Relaxed structures: I41/amd Sn(110) on P21/m Nb2Se3(10-1)

8 cells of Sn(110) on 3 of Nb2Se3(10-1), with [1-1-2] along [010]; the film is strained by +3.3% and −5.0% in the plane and +0.6% along its normal. The learned potential PET-MAD placed the film on the substrate, for up to three pairs of terminations. DFT then relaxed up to 6 Å on each side of the interface, with the rest of the substrate held and the rest of the film rigid, and the same atoms of each slab alone.

The strained slab of I41/amd Sn(110) alone (Sn48), relaxed in r2SCAN+rVV10:
48
Lattice="-10.3585 0 0 -3.4528 -9.9641 0 0 0 24" pbc="T T F"
Sn -6.478 -9.242 6.822
Sn -12.514 -8.039 6.826
Sn -8.205 -6.75 6.814
Sn -3.871 -5.542 6.803
Sn -9.931 -4.259 6.831
Sn -5.61 -3.058 6.818
Sn -1.3 -1.769 6.817
Sn -7.318 -0.555 6.808
Sn -5.783 -6.739 8.744
Sn -3.232 -2.952 8.748
Sn -9.233 -1.754 8.747
Sn -4.065 -9.237 8.766
Sn -10.131 -7.929 8.755
Sn -11.867 -5.444 8.756
Sn -7.512 -4.251 8.767
Sn -4.955 -0.458 8.757
Sn -11.569 -9.504 10.986
Sn -7.225 -8.314 10.978
Sn -2.938 -7.013 10.988
Sn -8.951 -5.826 10.984
Sn -4.664 -4.522 10.985
Sn -10.677 -3.332 10.98
Sn -6.391 -2.031 10.986
Sn -2.046 -0.846 10.983
Sn -9.353 -9.016 13.044
Sn -5.037 -7.771 13.044
Sn -11.08 -6.525 13.044
Sn -6.763 -5.28 13.044
Sn -2.448 -4.034 13.044
Sn -8.49 -2.789 13.044
Sn -4.174 -1.543 13.044
Sn -10.216 -0.298 13.044
Sn -6.33 -9.636 15.181
Sn -12.372 -8.39 15.181
Sn -8.056 -7.145 15.181
Sn -3.74 -5.899 15.181
Sn -9.782 -4.654 15.181
Sn -5.466 -3.408 15.181
Sn -1.15 -2.163 15.181
Sn -7.193 -0.917 15.181
Sn -4.175 -9.003 17.157
Sn -10.218 -7.757 17.157
Sn -5.902 -6.512 17.157
Sn -11.944 -5.266 17.157
Sn -7.628 -4.021 17.157
Sn -3.312 -2.775 17.157
Sn -9.354 -1.53 17.157
Sn -5.038 -0.284 17.157
